Relaxed structures from a DFT study of the reaction O-Ru(EtCp)* + H2 → O-RuH* + EtCpH (co-reactant's ligand exchange; following O-H* + Ru(EtCp)(dmpd) → O-Ru(EtCp)* + Hdmpd; the grafted Ru is bonded to one O and one OH of the surface; dmpd = 2,4-dimethylpentadienyl) on α-cristobalite SiO2(101) with 4.9 single silanols per nm²

They can include metastable forms and reference structures, such as a clean host or a free molecule. Learned potentials proposed many of the starting structures, and made any amorphous part.

A slab (C7H24O64RuSi32), relaxed in r2SCAN+rVV10 with the first 40 atoms held:
128
Lattice="12.8567 0 0 -2.0524 12.6918 0 0 0 25" pbc="T T F"
H 7.08 2.814 6
H 3.353 5.987 6
H -0.375 9.16 6
H 8.755 12.333 6
H 1.73 0.184 6.474
H 10.859 3.357 6.474
H 7.132 6.53 6.474
H 3.405 9.703 6.474
O 5.86 1.102 7.332
O 2.133 4.275 7.332
O 11.262 7.448 7.332
O 7.535 10.621 7.332
Si 6.589 2.542 7.355
Si 2.862 5.715 7.355
Si -0.866 8.888 7.355
Si 8.264 12.061 7.355
Si 2.254 0.295 7.843
O 9.267 0.518 7.774
Si 11.383 3.467 7.843
O 5.539 3.691 7.774
Si 7.656 6.64 7.843
O 1.812 6.864 7.774
Si 3.929 9.813 7.843
O 10.941 10.037 7.774
O 0 2.816 7.898
O 9.129 5.989 7.898
O 5.402 9.162 7.898
O 1.675 12.335 7.898
Si 5.232 0.017 8.345
O 2.383 1.84 8.29
Si 1.505 3.19 8.345
O 11.512 5.013 8.29
Si 10.634 6.363 8.345
O 7.785 8.186 8.29
Si 6.907 9.536 8.345
O 4.058 11.358 8.29
O 7.806 2.577 8.414
O 4.078 5.75 8.414
O 0.351 8.923 8.414
O 9.481 12.096 8.414
Si 9.105 1.72 8.852
O 10.406 2.676 8.864
Si 5.376 4.889 8.854
O 6.678 5.847 8.864
Si 1.652 8.067 8.858
O 2.957 9.019 8.861
Si 10.78 11.238 8.852
O -0.778 12.196 8.862
O 5.28 0.691 9.8
O 1.517 3.82 9.832
O 10.648 7.001 9.826
O 6.9 10.171 9.831
O 5.18 4.297 10.345
O 10.578 10.661 10.348
O 8.922 1.148 10.356
O 1.478 7.518 10.37
O 1.695 11.713 11.105
Si 4.532 0.43 11.199
O 9.142 5.379 11.245
O -0.008 2.227 11.264
Si 0.838 3.61 11.276
Si 9.955 6.782 11.26
O 5.448 8.537 11.294
Si 6.233 9.952 11.28
O 3.52 1.653 11.486
O -0.129 4.864 11.599
O 8.954 8.01 11.579
O 5.218 11.165 11.619
Si 9.368 1.385 11.895
Si 5.614 4.51 11.89
Si 1.908 7.792 11.913
Si 11.062 10.897 11.878
O -0.325 10.306 12.132
O 10.826 0.775 12.201
O 7.096 3.933 12.167
O 5.706 6.081 12.241
O 3.363 7.165 12.235
O -1.704 12.472 12.222
O 5.689 0.477 12.337
O 9.477 2.955 12.252
O 2.029 9.357 12.261
Si 12.381 1.153 12.393
O 1.982 3.578 12.423
Si 8.64 4.329 12.381
O 11.102 6.791 12.401
Si 4.929 7.481 12.42
O 7.405 9.993 12.399
Si 1.219 10.77 12.365
Si 3.308 2.688 12.715
Si -0.4 5.975 12.747
Si 8.732 9.127 12.733
Si 4.953 12.334 12.703
O 8.291 0.61 12.833
O 4.566 3.707 12.828
O 10.002 10.12 12.834
O 0.829 7.02 12.851
O 1.554 11.588 13.687
O 8.883 5.009 13.845
O -0.205 1.794 13.868
O 5.231 8.093 13.898
H 3.261 0.885 14.031
O 3.021 1.832 14.068
O 8.382 8.389 14.147
H 0.714 1.745 14.168
H 9.793 4.971 14.169
O -0.729 5.243 14.167
H 6.165 8.115 14.153
O 4.594 11.653 14.171
H -0.315 4.39 14.335
H 8.757 7.513 14.293
H 5.286 11.122 14.58
Ru 2.725 10.74 15.164
H 2.969 7.931 15.253
H 0.514 9.037 15.578
C 2.731 8.784 15.871
C 1.43 9.373 16.044
H -0.321 11.399 16.534
H 3.417 0.602 16.567
C 3.676 9.535 16.646
H 4.733 9.329 16.728
C 1.569 10.53 16.88
C 2.971 10.62 17.245
C 0.468 11.453 17.289
C 2.962 0.208 17.478
H 2.11 0.841 17.727
H 3.413 11.4 17.847
H 0.029 11.078 18.222
H 3.69 0.302 18.286

A slab (C7H24O64RuSi32), relaxed in r2SCAN+rVV10 with the first 40 atoms held:
128
Lattice="12.8567 0 0 -2.0524 12.6918 0 0 0 25" pbc="T T F"
H 7.08 2.814 6
H 3.353 5.987 6
H -0.375 9.16 6
H 8.755 12.333 6
H 1.73 0.184 6.474
H 10.859 3.357 6.474
H 7.132 6.53 6.474
H 3.405 9.703 6.474
O 5.86 1.102 7.332
O 2.133 4.275 7.332
O 11.262 7.448 7.332
O 7.535 10.621 7.332
Si 6.589 2.542 7.355
Si 2.862 5.715 7.355
Si -0.866 8.888 7.355
Si 8.264 12.061 7.355
Si 2.254 0.295 7.843
O 9.267 0.518 7.774
Si 11.383 3.467 7.843
O 5.539 3.691 7.774
Si 7.656 6.64 7.843
O 1.812 6.864 7.774
Si 3.929 9.813 7.843
O 10.941 10.037 7.774
O 0 2.816 7.898
O 9.129 5.989 7.898
O 5.402 9.162 7.898
O 1.675 12.335 7.898
Si 5.232 0.017 8.345
O 2.383 1.84 8.29
Si 1.505 3.19 8.345
O 11.512 5.013 8.29
Si 10.634 6.363 8.345
O 7.785 8.186 8.29
Si 6.907 9.536 8.345
O 4.058 11.358 8.29
O 7.806 2.577 8.414
O 4.078 5.75 8.414
O 0.351 8.923 8.414
O 9.481 12.096 8.414
Si 9.105 1.718 8.855
O 10.406 2.675 8.865
Si 5.378 4.894 8.856
O 6.682 5.847 8.864
Si 1.649 8.066 8.854
O 2.955 9.017 8.862
Si 10.782 11.237 8.856
O -0.778 12.198 8.861
O 5.234 0.669 9.82
O 1.515 3.836 9.82
O 10.642 6.999 9.827
O 6.95 10.182 9.817
O 8.917 1.147 10.36
O 5.189 4.351 10.369
O 1.446 7.495 10.351
O 10.604 10.659 10.354
O 0.032 2.194 11.241
O 5.461 8.519 11.207
Si 6.252 9.933 11.239
O 1.705 11.712 11.235
Si 4.539 0.428 11.256
Si 0.824 3.608 11.254
O 9.176 5.351 11.259
Si 9.962 6.77 11.266
O 5.219 11.143 11.529
O 3.552 1.661 11.599
O -0.189 4.825 11.574
O 8.946 7.983 11.593
Si 9.368 1.356 11.903
Si 5.631 4.565 11.914
Si 1.901 7.738 11.889
Si 11.078 10.879 11.893
O 3.375 7.118 12.135
O 10.841 0.772 12.183
O 7.1 3.963 12.191
O -0.317 10.281 12.172
O -1.695 12.455 12.243
O 9.449 2.92 12.287
O 5.742 6.131 12.312
O 2.035 9.293 12.259
O 5.733 0.465 12.365
Si 12.398 1.142 12.382
O 1.979 3.638 12.385
Si 8.654 4.319 12.403
O 11.116 6.796 12.401
Si 4.913 7.514 12.363
O 7.39 9.966 12.387
Si 1.237 10.702 12.449
Si 3.3 2.776 12.747
Si -0.411 5.936 12.735
Si 8.724 9.112 12.736
Si 4.981 12.258 12.67
O 8.313 0.536 12.834
O 4.57 3.776 12.849
O 0.854 6.935 12.833
O 9.992 10.107 12.825
O -0.195 1.823 13.843
O 5.123 8.281 13.799
O 1.555 11.382 13.835
O 8.91 4.999 13.864
H 4.724 10.473 14.027
H 0.729 1.801 14.135
O -0.754 5.19 14.145
H 6.027 8.256 14.144
O 4.61 11.438 14.058
O 2.92 2.072 14.163
H 9.829 4.982 14.167
O 8.366 8.393 14.156
H -0.38 4.313 14.284
H 8.738 7.519 14.315
H 3.396 1.262 14.425
Ru 2.774 12.093 15.273
H 3.524 9.114 16.104
H 4.839 2.109 16.185
C 4.816 1.086 16.534
H 2.604 0.628 16.623
C 3.624 0.296 16.741
H 6.986 0.593 16.767
C 5.953 0.291 16.858
H 5.295 10.662 17.083
C 3.746 9.157 17.172
C 2.001 11.688 17.152
C 3.448 11.675 17.216
H 1.354 10.843 17.341
H 4.454 8.359 17.399
C 4.323 10.514 17.564
H 2.824 8.944 17.715
H 4.514 10.533 18.644

A slab (C7H24O64RuSi32), relaxed in r2SCAN+rVV10 with the first 40 atoms held:
128
Lattice="12.8567 0 0 -2.0524 12.6918 0 0 0 25" pbc="T T F"
H 7.08 2.814 6
H 3.353 5.987 6
H -0.375 9.16 6
H 8.755 12.333 6
H 1.73 0.184 6.474
H 10.859 3.357 6.474
H 7.132 6.53 6.474
H 3.405 9.703 6.474
O 5.86 1.102 7.332
O 2.133 4.275 7.332
O 11.262 7.448 7.332
O 7.535 10.621 7.332
Si 6.589 2.542 7.355
Si 2.862 5.715 7.355
Si -0.866 8.888 7.355
Si 8.264 12.061 7.355
Si 2.254 0.294 7.843
O 9.266 0.518 7.774
Si 11.383 3.467 7.843
O 5.539 3.691 7.774
Si 7.656 6.64 7.843
O 1.812 6.864 7.774
Si 3.929 9.813 7.843
O 10.942 10.037 7.774
O 0 2.816 7.898
O 9.129 5.989 7.898
O 5.402 9.162 7.898
O 1.675 12.335 7.898
Si 5.232 0.017 8.345
O 2.383 1.84 8.29
Si 1.505 3.19 8.345
O 11.512 5.013 8.29
Si 10.634 6.363 8.345
O 7.785 8.186 8.29
Si 6.907 9.536 8.345
O 4.058 11.358 8.29
O 7.806 2.577 8.414
O 4.078 5.75 8.414
O 0.351 8.923 8.414
O 9.48 12.096 8.414
Si 9.105 1.72 8.853
O 10.407 2.676 8.864
Si 5.376 4.889 8.854
O 6.678 5.847 8.865
Si 1.652 8.067 8.858
O 2.956 9.019 8.862
Si 10.78 11.238 8.853
O -0.778 12.197 8.862
O 5.279 0.692 9.8
O 1.518 3.821 9.832
O 10.648 7 9.827
O 6.901 10.172 9.831
O 5.179 4.298 10.345
O 10.581 10.662 10.348
O 8.921 1.149 10.357
O 1.479 7.516 10.369
O 1.694 11.718 11.108
Si 4.533 0.433 11.2
O 9.143 5.381 11.249
O -0.009 2.23 11.265
Si 0.838 3.613 11.276
Si 9.956 6.783 11.262
O 5.447 8.54 11.294
Si 6.234 9.954 11.28
O 3.523 1.658 11.489
O -0.128 4.867 11.598
O 8.958 8.013 11.58
O 5.219 11.169 11.617
Si 9.368 1.385 11.895
Si 5.615 4.513 11.889
Si 1.91 7.792 11.911
Si 11.064 10.899 11.879
O -0.324 10.309 12.137
O 10.826 0.775 12.199
O 7.096 3.933 12.165
O 5.71 6.084 12.238
O 3.364 7.165 12.234
O -1.702 12.476 12.22
O 5.691 0.479 12.338
O 9.477 2.955 12.253
O 2.032 9.358 12.254
Si 12.381 1.155 12.393
O 1.982 3.58 12.423
Si 8.639 4.329 12.382
O 11.103 6.792 12.404
Si 4.93 7.483 12.419
O 7.405 9.994 12.399
Si 1.222 10.77 12.366
Si 3.309 2.694 12.716
Si -0.398 5.977 12.748
Si 8.733 9.13 12.733
Si 4.954 12.335 12.704
O 8.292 0.61 12.835
O 4.566 3.713 12.829
O 10.002 10.125 12.835
O 0.831 7.023 12.851
O 1.563 11.582 13.69
O 8.879 5.005 13.848
O -0.208 1.795 13.868
O 5.231 8.093 13.898
H 3.267 0.895 14.038
O 3.022 1.84 14.071
O 8.384 8.394 14.148
H 0.71 1.745 14.17
H 9.788 4.962 14.176
O -0.723 5.245 14.168
H 6.164 8.114 14.155
O 4.595 11.649 14.17
H -0.304 4.394 14.336
H 8.766 7.522 14.299
H 5.286 11.108 14.569
Ru 2.73 10.744 15.173
H 2.964 7.935 15.257
H 0.514 9.048 15.598
C 2.733 8.788 15.877
C 1.434 9.381 16.059
H 3.4 0.609 16.572
C 3.683 9.535 16.649
H -0.319 11.393 16.584
H 4.74 9.326 16.724
C 1.582 10.535 16.897
C 2.986 10.62 17.254
C 0.485 11.456 17.323
C 2.974 0.214 17.496
H 2.125 0.841 17.769
H 3.434 11.398 17.855
H 3.724 0.315 18.283
H 0.066 11.083 18.266

A slab (C7H26O64RuSi32), relaxed in r2SCAN+rVV10 with the first 40 atoms held:
130
Lattice="12.8567 0 0 -2.0524 12.6918 0 0 0 25" pbc="T T F"
H 7.08 2.814 6
H 3.353 5.987 6
H -0.375 9.16 6
H 8.755 12.333 6
H 1.73 0.184 6.474
H 10.859 3.357 6.474
H 7.132 6.53 6.474
H 3.405 9.703 6.474
O 5.86 1.102 7.332
O 2.133 4.275 7.332
O 11.262 7.448 7.332
O 7.535 10.621 7.332
Si 6.589 2.542 7.355
Si 2.862 5.715 7.355
Si -0.866 8.888 7.355
Si 8.264 12.061 7.355
Si 2.254 0.295 7.843
O 9.267 0.518 7.774
Si 11.383 3.467 7.843
O 5.539 3.691 7.774
Si 7.656 6.64 7.843
O 1.812 6.864 7.774
Si 3.929 9.813 7.843
O 10.941 10.037 7.774
O 0 2.816 7.898
O 9.129 5.989 7.898
O 5.402 9.162 7.898
O 1.675 12.335 7.898
Si 5.232 0.017 8.345
O 2.383 1.84 8.29
Si 1.505 3.19 8.345
O 11.512 5.013 8.29
Si 10.634 6.363 8.345
O 7.785 8.186 8.29
Si 6.907 9.536 8.345
O 4.058 11.358 8.29
O 7.806 2.577 8.414
O 4.078 5.75 8.414
O 0.351 8.923 8.414
O 9.481 12.096 8.414
Si 9.104 1.718 8.856
O 10.406 2.675 8.864
Si 5.376 4.891 8.858
O 6.68 5.846 8.865
Si 1.652 8.07 8.859
O 2.959 9.016 8.861
Si 10.78 11.238 8.852
O -0.778 12.196 8.862
O 5.286 0.679 9.805
O 1.513 3.816 9.834
O 10.645 6.992 9.83
O 6.93 10.17 9.826
O 10.573 10.662 10.345
O 8.91 1.15 10.36
O 5.173 4.335 10.364
O 1.463 7.548 10.379
O 1.719 11.689 11.122
Si 4.547 0.411 11.208
O 5.467 8.5 11.245
O -0.019 2.214 11.26
Si 0.832 3.595 11.276
O 9.162 5.344 11.25
Si 9.956 6.758 11.264
Si 6.242 9.925 11.255
O 3.533 1.638 11.48
O -0.131 4.851 11.605
O 8.94 7.973 11.586
O 5.209 11.128 11.564
Si 9.341 1.355 11.909
Si 5.595 4.521 11.918
Si 1.889 7.81 11.923
Si 11.054 10.891 11.877
O -0.33 10.309 12.126
O 10.81 0.764 12.198
O 7.081 3.953 12.183
O 3.352 7.187 12.219
O -1.722 12.464 12.236
O 5.706 0.454 12.346
O 9.434 2.921 12.295
O 5.675 6.085 12.326
O 2.008 9.36 12.331
Si 12.362 1.146 12.394
O 1.978 3.554 12.419
Si 8.632 4.316 12.396
O 11.104 6.781 12.405
Si 4.914 7.502 12.406
O 7.393 9.962 12.393
Si 1.21 10.784 12.399
Si 3.302 2.661 12.715
Si 8.724 9.101 12.73
Si 4.946 12.259 12.691
O 8.279 0.544 12.833
O 4.553 3.69 12.838
Si -0.401 5.961 12.752
O 9.994 10.096 12.821
O 0.826 7.009 12.856
O 1.471 11.649 13.703
O 5.201 8.227 13.85
O -0.228 1.8 13.864
O 8.88 5.016 13.852
H 3.176 0.815 13.96
O 3.013 1.782 14.051
H 6.126 8.191 14.138
H 4.936 10.556 14.144
O 4.592 11.459 14.094
H 0.688 1.739 14.173
H 9.79 4.976 14.176
O -0.727 5.228 14.172
O 8.384 8.372 14.152
H -0.339 4.359 14.322
H 8.725 7.479 14.277
H -0.104 9.259 14.579
H 2.435 8.327 14.959
H -0.644 11.648 15.182
H 10.8 10.59 15.314
H 4.77 0.313 15.411
Ru 2.639 11.189 15.422
C -0.169 9.588 15.62
C 2.392 9.093 15.718
C -1.074 10.808 15.731
H 5.258 0.036 16.037
H -0.609 8.745 16.168
C 1.212 9.789 16.154
H 4.525 9.245 16.407
C 3.499 9.57 16.506
H -1.213 11.11 16.771
C 1.603 10.695 17.194
C 3.015 10.534 17.429
H 0.945 11.367 17.723
H 3.606 11.068 18.157

A slab (C7H26O64RuSi32), relaxed in r2SCAN+rVV10 with the first 40 atoms held:
130
Lattice="12.8567 0 0 -2.0524 12.6918 0 0 0 25" pbc="T T F"
H 7.08 2.814 6
H 3.353 5.987 6
H -0.375 9.16 6
H 8.755 12.333 6
H 1.73 0.184 6.474
H 10.859 3.357 6.474
H 7.132 6.53 6.474
H 3.405 9.703 6.474
O 5.86 1.102 7.332
O 2.133 4.275 7.332
O 11.262 7.448 7.332
O 7.535 10.621 7.332
Si 6.589 2.542 7.355
Si 2.862 5.715 7.355
Si -0.866 8.888 7.355
Si 8.264 12.061 7.355
Si 2.254 0.295 7.843
O 9.267 0.518 7.774
Si 11.383 3.467 7.843
O 5.539 3.691 7.774
Si 7.656 6.64 7.843
O 1.812 6.864 7.774
Si 3.929 9.813 7.843
O 10.941 10.037 7.774
O 0 2.816 7.898
O 9.129 5.989 7.898
O 5.402 9.162 7.898
O 1.675 12.335 7.898
Si 5.232 0.017 8.345
O 2.383 1.84 8.29
Si 1.505 3.19 8.345
O 11.512 5.013 8.29
Si 10.634 6.363 8.345
O 7.785 8.186 8.29
Si 6.907 9.536 8.345
O 4.058 11.358 8.29
O 7.806 2.577 8.414
O 4.078 5.75 8.414
O 0.351 8.923 8.414
O 9.481 12.096 8.414
Si 9.104 1.718 8.856
O 10.406 2.675 8.864
Si 5.376 4.89 8.856
O 6.68 5.846 8.865
Si 1.652 8.071 8.86
O 2.96 9.016 8.861
Si 10.779 11.238 8.851
O -0.778 12.195 8.863
O 5.29 0.682 9.803
O 1.513 3.815 9.834
O 10.648 6.991 9.83
O 6.922 10.173 9.826
O 10.561 10.659 10.342
O 8.912 1.148 10.359
O 5.171 4.32 10.356
O 1.471 7.556 10.385
O 1.722 11.679 11.094
Si 4.549 0.404 11.204
O 9.165 5.339 11.247
O 5.474 8.494 11.243
O -0.017 2.211 11.264
Si 0.834 3.592 11.277
Si 9.958 6.754 11.263
Si 6.241 9.924 11.26
O 3.528 1.625 11.479
O -0.126 4.849 11.606
O 8.943 7.969 11.585
O 5.205 11.117 11.59
Si 9.342 1.352 11.909
Si 5.598 4.505 11.908
Si 1.895 7.814 11.931
Si 11.047 10.884 11.872
O -0.336 10.294 12.104
O 10.812 0.758 12.198
O 7.085 3.941 12.171
O 3.359 7.197 12.234
O -1.72 12.456 12.231
O 5.702 0.444 12.346
O 9.442 2.918 12.294
O 5.677 6.07 12.305
O 2.006 9.366 12.347
Si 12.364 1.14 12.393
O 1.983 3.552 12.417
Si 8.634 4.31 12.391
O 11.105 6.777 12.405
Si 4.928 7.492 12.402
O 7.398 9.958 12.393
Si 1.197 10.786 12.37
Si 3.303 2.652 12.711
Si 8.726 9.096 12.731
Si 4.944 12.257 12.711
O 8.278 0.546 12.833
O 4.558 3.676 12.833
Si -0.397 5.961 12.752
O 9.995 10.09 12.824
O 0.828 7.012 12.858
O 1.439 11.69 13.655
O 8.874 5.013 13.847
O 5.237 8.194 13.849
H 3.163 0.807 13.94
O -0.222 1.787 13.866
O 3.011 1.776 14.048
H 6.165 8.168 14.128
O 8.382 8.36 14.149
O 4.588 11.497 14.13
H 0.696 1.729 14.169
H 9.782 4.968 14.177
O -0.721 5.23 14.174
H 4.965 10.614 14.232
H -0.325 4.366 14.329
H 8.719 7.465 14.268
H 0.656 8.988 14.919
H -0.755 11.668 14.986
H 3.245 8.36 15.133
H -1.474 10.091 15.307
H 4.733 0.245 15.409
Ru 2.474 11.137 15.406
C 1.326 9.356 15.683
C 2.7 9.032 15.779
C -1.245 11.062 15.75
H 10.662 11.532 16.013
H 3.013 12.637 16.12
C 0.997 10.348 16.679
C 3.267 9.792 16.867
C -0.349 10.923 16.976
H 4.287 9.745 17.216
C 2.215 10.579 17.421
H -0.209 11.898 17.453
H -0.841 10.285 17.723
H 2.31 11.273 18.244

A slab (C7H26O64RuSi32), relaxed in r2SCAN+rVV10 with the first 40 atoms held:
130
Lattice="12.8567 0 0 -2.0524 12.6918 0 0 0 25" pbc="T T F"
H 7.08 2.814 6
H 3.353 5.987 6
H -0.375 9.16 6
H 8.755 12.333 6
H 1.73 0.184 6.474
H 10.859 3.357 6.474
H 7.132 6.53 6.474
H 3.405 9.703 6.474
O 5.86 1.102 7.332
O 2.133 4.275 7.332
O 11.262 7.448 7.332
O 7.535 10.621 7.332
Si 6.589 2.542 7.355
Si 2.862 5.715 7.355
Si -0.866 8.888 7.355
Si 8.264 12.061 7.355
Si 2.254 0.295 7.843
O 9.267 0.518 7.774
Si 11.383 3.467 7.843
O 5.539 3.691 7.774
Si 7.656 6.64 7.843
O 1.812 6.864 7.774
Si 3.929 9.813 7.843
O 10.941 10.037 7.774
O 0 2.816 7.898
O 9.129 5.989 7.898
O 5.402 9.162 7.898
O 1.675 12.335 7.898
Si 5.232 0.017 8.345
O 2.383 1.84 8.29
Si 1.505 3.19 8.345
O 11.512 5.013 8.29
Si 10.634 6.363 8.345
O 7.785 8.186 8.29
Si 6.907 9.536 8.345
O 4.058 11.358 8.29
O 7.806 2.577 8.414
O 4.078 5.75 8.414
O 0.351 8.923 8.414
O 9.481 12.096 8.414
Si 9.104 1.718 8.855
O 10.406 2.675 8.864
Si 5.376 4.89 8.858
O 6.68 5.846 8.865
Si 1.652 8.07 8.859
O 2.959 9.016 8.861
Si 10.78 11.238 8.851
O -0.778 12.196 8.862
O 5.285 0.678 9.805
O 1.513 3.816 9.834
O 10.645 6.992 9.83
O 6.928 10.17 9.826
O 10.573 10.662 10.345
O 8.91 1.149 10.359
O 5.173 4.332 10.363
O 1.464 7.546 10.378
O 1.716 11.69 11.128
Si 4.546 0.412 11.21
O 9.16 5.345 11.249
O 5.463 8.503 11.245
O -0.019 2.214 11.259
Si 0.831 3.595 11.276
Si 9.955 6.759 11.263
Si 6.239 9.927 11.255
O 3.532 1.639 11.48
O -0.133 4.849 11.604
O 8.939 7.975 11.584
O 5.208 11.131 11.565
Si 9.341 1.357 11.908
Si 5.595 4.521 11.917
Si 1.889 7.808 11.923
Si 11.053 10.891 11.877
O -0.332 10.308 12.128
O 10.81 0.764 12.198
O 7.081 3.952 12.183
O 3.352 7.186 12.222
O -1.722 12.464 12.236
O 5.704 0.455 12.348
O 9.436 2.923 12.292
O 5.676 6.085 12.32
O 2.007 9.359 12.331
Si 12.363 1.146 12.393
O 1.977 3.555 12.419
Si 8.631 4.317 12.396
O 11.102 6.782 12.404
Si 4.914 7.502 12.406
O 7.39 9.961 12.394
Si 1.208 10.782 12.403
Si 3.302 2.662 12.714
Si 8.722 9.102 12.729
Si 4.946 12.262 12.692
O 8.279 0.548 12.833
O 4.552 3.692 12.838
Si -0.403 5.961 12.751
O 9.991 10.097 12.819
O 0.825 7.007 12.855
O 1.469 11.641 13.71
O -0.227 1.801 13.864
O 8.881 5.016 13.851
O 5.204 8.222 13.851
H 3.175 0.817 13.962
O 3.013 1.784 14.051
H 6.13 8.186 14.136
O 4.594 11.466 14.096
H 0.689 1.741 14.171
H 9.791 4.975 14.174
O -0.73 5.228 14.171
O 8.383 8.372 14.151
H 4.947 10.567 14.154
H -0.34 4.36 14.323
H 8.727 7.48 14.277
H -0.058 9.199 14.55
H 2.502 8.312 14.946
H -0.67 11.56 15.197
H 10.806 10.46 15.306
H 4.755 0.299 15.423
Ru 2.64 11.174 15.425
C -0.135 9.507 15.596
C 2.435 9.072 15.708
C -1.075 10.698 15.729
H 5.237 0.024 16.053
H -0.552 8.641 16.127
C 1.238 9.737 16.139
H 4.56 9.268 16.414
C 3.527 9.57 16.507
H -1.224 10.976 16.774
C 1.599 10.649 17.186
C 3.014 10.518 17.43
H 0.922 11.302 17.714
H 3.587 11.063 18.164

A slab (C7H26O64RuSi32), relaxed in r2SCAN+rVV10 with the first 40 atoms held:
130
Lattice="12.8567 0 0 -2.0524 12.6918 0 0 0 25" pbc="T T F"
H 7.08 2.814 6
H 3.353 5.987 6
H -0.375 9.16 6
H 8.755 12.333 6
H 1.73 0.184 6.474
H 10.859 3.357 6.474
H 7.132 6.53 6.474
H 3.405 9.703 6.474
O 5.86 1.102 7.332
O 2.133 4.275 7.332
O 11.262 7.448 7.332
O 7.535 10.621 7.332
Si 6.589 2.542 7.355
Si 2.862 5.715 7.355
Si -0.866 8.888 7.355
Si 8.264 12.061 7.355
Si 2.254 0.294 7.843
O 9.266 0.518 7.774
Si 11.383 3.467 7.843
O 5.539 3.691 7.774
Si 7.656 6.64 7.843
O 1.812 6.864 7.774
Si 3.929 9.813 7.843
O 10.942 10.037 7.774
O 0 2.816 7.898
O 9.129 5.989 7.898
O 5.402 9.162 7.898
O 1.675 12.335 7.898
Si 5.232 0.017 8.345
O 2.383 1.84 8.29
Si 1.505 3.19 8.345
O 11.512 5.013 8.29
Si 10.634 6.363 8.345
O 7.785 8.186 8.29
Si 6.907 9.536 8.345
O 4.058 11.358 8.29
O 7.806 2.577 8.414
O 4.078 5.75 8.414
O 0.351 8.923 8.414
O 9.48 12.096 8.414
Si 9.103 1.718 8.856
O 10.406 2.674 8.864
Si 5.376 4.89 8.857
O 6.68 5.846 8.865
Si 1.652 8.071 8.86
O 2.96 9.016 8.861
Si 10.778 11.238 8.851
O -0.778 12.195 8.863
O 5.292 0.683 9.803
O 1.513 3.814 9.834
O 10.648 6.992 9.83
O 6.923 10.173 9.826
O 10.56 10.66 10.343
O 8.911 1.148 10.36
O 5.171 4.323 10.358
O 1.471 7.555 10.384
O 1.722 11.681 11.088
Si 4.55 0.404 11.203
O 9.167 5.339 11.248
O 5.477 8.493 11.243
O -0.017 2.211 11.264
Si 0.836 3.591 11.278
Si 9.96 6.754 11.263
Si 6.243 9.923 11.26
O 3.53 1.625 11.479
O -0.124 4.85 11.607
O 8.944 7.968 11.586
O 5.206 11.115 11.59
Si 9.341 1.351 11.909
Si 5.598 4.507 11.91
Si 1.896 7.815 11.93
Si 11.047 10.884 11.873
O -0.336 10.295 12.103
O 10.811 0.758 12.197
O 7.086 3.942 12.172
O 3.359 7.198 12.233
O -1.721 12.456 12.234
O 5.703 0.441 12.345
O 9.441 2.917 12.296
O 5.677 6.071 12.31
O 2.006 9.368 12.343
Si 12.364 1.14 12.394
O 1.984 3.55 12.417
Si 8.634 4.31 12.392
O 11.107 6.777 12.405
Si 4.928 7.493 12.403
O 7.4 9.959 12.392
Si 1.197 10.787 12.365
Si 3.305 2.652 12.712
Si 8.727 9.095 12.731
Si 4.945 12.254 12.711
O 8.279 0.543 12.833
O 4.559 3.678 12.834
Si -0.395 5.961 12.753
O 9.997 10.089 12.826
O 0.829 7.013 12.858
O 1.442 11.693 13.648
O 8.875 5.013 13.847
O 5.234 8.198 13.85
H 3.167 0.805 13.938
O -0.226 1.788 13.867
O 3.016 1.774 14.049
H 6.161 8.171 14.131
O 8.381 8.36 14.149
O 4.588 11.494 14.13
H 0.691 1.728 14.173
H 9.782 4.969 14.178
O -0.719 5.231 14.174
H 4.96 10.608 14.231
H -0.324 4.367 14.33
H 8.718 7.465 14.27
H 0.583 9.036 14.918
H -0.722 11.761 15.049
H 3.159 8.332 15.062
H 4.727 0.233 15.413
H -1.499 10.209 15.353
Ru 2.468 11.123 15.398
C 2.648 9.008 15.73
C 1.281 9.37 15.673
C -1.227 11.162 15.81
H 10.704 11.664 16.093
H 3.004 12.623 16.123
C 1.001 10.352 16.692
C 3.26 9.736 16.818
C -0.321 10.965 17.021
H 4.288 9.66 17.138
C 2.242 10.538 17.412
H -0.142 11.923 17.517
H -0.825 10.328 17.76
H 2.376 11.213 18.245
